Relaxed structures from a DFT study of a vacancy of W next to interstitial H in WSe2 (P63/mmc); 2H polytype, at the measured lattice

They can include metastable forms, forms that only their symmetry keeps from distorting, and reference structures, such as a clean host or a free molecule. Many lattices were held, and may come from another functional. Learned potentials proposed many of the starting structures, and made any amorphous part.

A supercell with the defect (1 H, 80 Se and 39 W atoms, charge -1), relaxed in r2SCAN:
120
Lattice="6.564 -11.3692 0 3.282 0 12.96 -11.487 -8.5269 0" pbc="T T T"
Se -4.931 -16.174 1.534
Se -1.673 -16.08 1.578
Se -6.586 -13.274 1.574
Se -3.287 -13.251 1.579
Se 0.015 -13.266 1.569
Se 3.29 -13.261 1.569
Se -8.139 -10.457 1.613
Se -1.714 -10.445 1.609
Se 1.619 -10.428 1.565
Se 4.913 -10.442 1.573
Se -4.93 -10.303 1.573
Se -9.835 -7.605 1.571
Se -0.017 -7.6 1.569
Se 3.285 -7.593 1.583
Se -6.578 -7.503 1.553
Se -3.281 -7.502 1.555
Se 1.61 -4.763 1.57
Se -4.933 -4.707 1.563
Se -1.647 -4.72 1.567
Se 0.02 -1.901 1.565
W -4.922 -18.037 3.241
W -1.653 -17.981 3.239
W -6.52 -15.194 3.243
W -3.35 -15.175 3.244
W -0.005 -15.145 3.24
H -4.939 -14.211 3.247
W -8.198 -12.425 3.24
W -1.665 -12.407 3.241
W 1.652 -12.312 3.24
W 4.937 -12.332 3.24
W -9.826 -9.498 3.239
W -0.024 -9.492 3.239
W 3.263 -9.5 3.24
W -6.517 -9.363 3.237
W -3.339 -9.364 3.233
W 1.62 -6.651 3.24
W -4.93 -6.585 3.238
W -1.636 -6.605 3.239
W -3.288 -3.778 3.24
W -0.013 -3.784 3.24
Se -3.269 -18.975 4.908
Se -1.67 -16.084 4.904
Se -6.591 -13.279 4.914
Se -3.274 -13.26 4.918
Se 0.016 -13.265 4.913
Se 3.29 -13.261 4.912
Se -8.137 -10.457 4.865
Se -1.716 -10.443 4.866
Se 1.618 -10.427 4.915
Se 4.913 -10.443 4.908
Se -4.93 -10.322 4.881
Se -0.017 -7.6 4.91
Se 3.283 -7.594 4.899
Se -6.575 -7.505 4.923
Se -3.281 -7.508 4.919
Se 1.611 -4.764 4.91
Se -4.932 -4.709 4.916
Se -1.646 -4.721 4.913
Se 0.021 -1.901 4.915
Se -4.93 -16.178 4.951
Se -1.641 -18.001 8.05
Se -3.282 -15.156 8.049
Se -4.919 -12.317 8.044
Se -1.641 -12.316 8.049
Se -6.56 -9.475 8.043
Se -3.28 -9.475 8.046
Se 1.645 -6.634 8.05
Se 4.928 -6.631 8.048
Se 3.288 -3.791 8.044
Se 1.647 -0.95 8.049
Se -0.001 -15.156 8.052
Se 3.282 -15.157 8.053
Se 1.641 -12.317 8.054
Se 4.924 -12.317 8.053
Se -0.002 -9.477 8.051
Se 3.283 -9.476 8.052
Se 6.565 -9.475 8.054
Se -4.921 -6.631 8.051
Se -1.638 -6.632 8.052
Se 0.003 -3.79 8.051
W -1.641 -16.105 9.719
W 1.64 -16.104 9.721
W -3.28 -13.263 9.72
W -0.001 -13.262 9.723
W 3.282 -13.263 9.723
W -4.92 -10.422 9.715
W -1.641 -10.421 9.723
W 1.641 -10.422 9.721
W 4.924 -10.423 9.722
W 8.207 -10.425 9.719
W -6.562 -7.582 9.718
W -3.281 -7.582 9.719
W 0.003 -7.581 9.719
W 3.287 -7.58 9.72
W 6.567 -7.58 9.722
W -1.639 -4.736 9.72
W 1.646 -4.737 9.717
W 4.928 -4.738 9.716
W 0.004 -1.896 9.719
W 3.288 -1.897 9.718
Se -1.638 -18.003 11.386
Se -3.279 -15.157 11.393
Se -0.002 -15.155 11.392
Se 3.282 -15.158 11.39
Se -4.919 -12.317 11.39
Se -1.641 -12.314 11.395
Se 1.64 -12.316 11.395
Se 4.926 -12.318 11.39
Se -6.557 -9.478 11.387
Se -3.281 -9.474 11.392
Se 0 -9.473 11.393
Se 3.281 -9.475 11.391
Se 6.568 -9.476 11.391
Se -4.922 -6.632 11.387
Se -1.639 -6.632 11.387
Se 1.645 -6.632 11.387
Se 4.928 -6.631 11.39
Se 0.005 -3.79 11.387
Se 3.288 -3.792 11.386
Se 1.647 -0.95 11.387
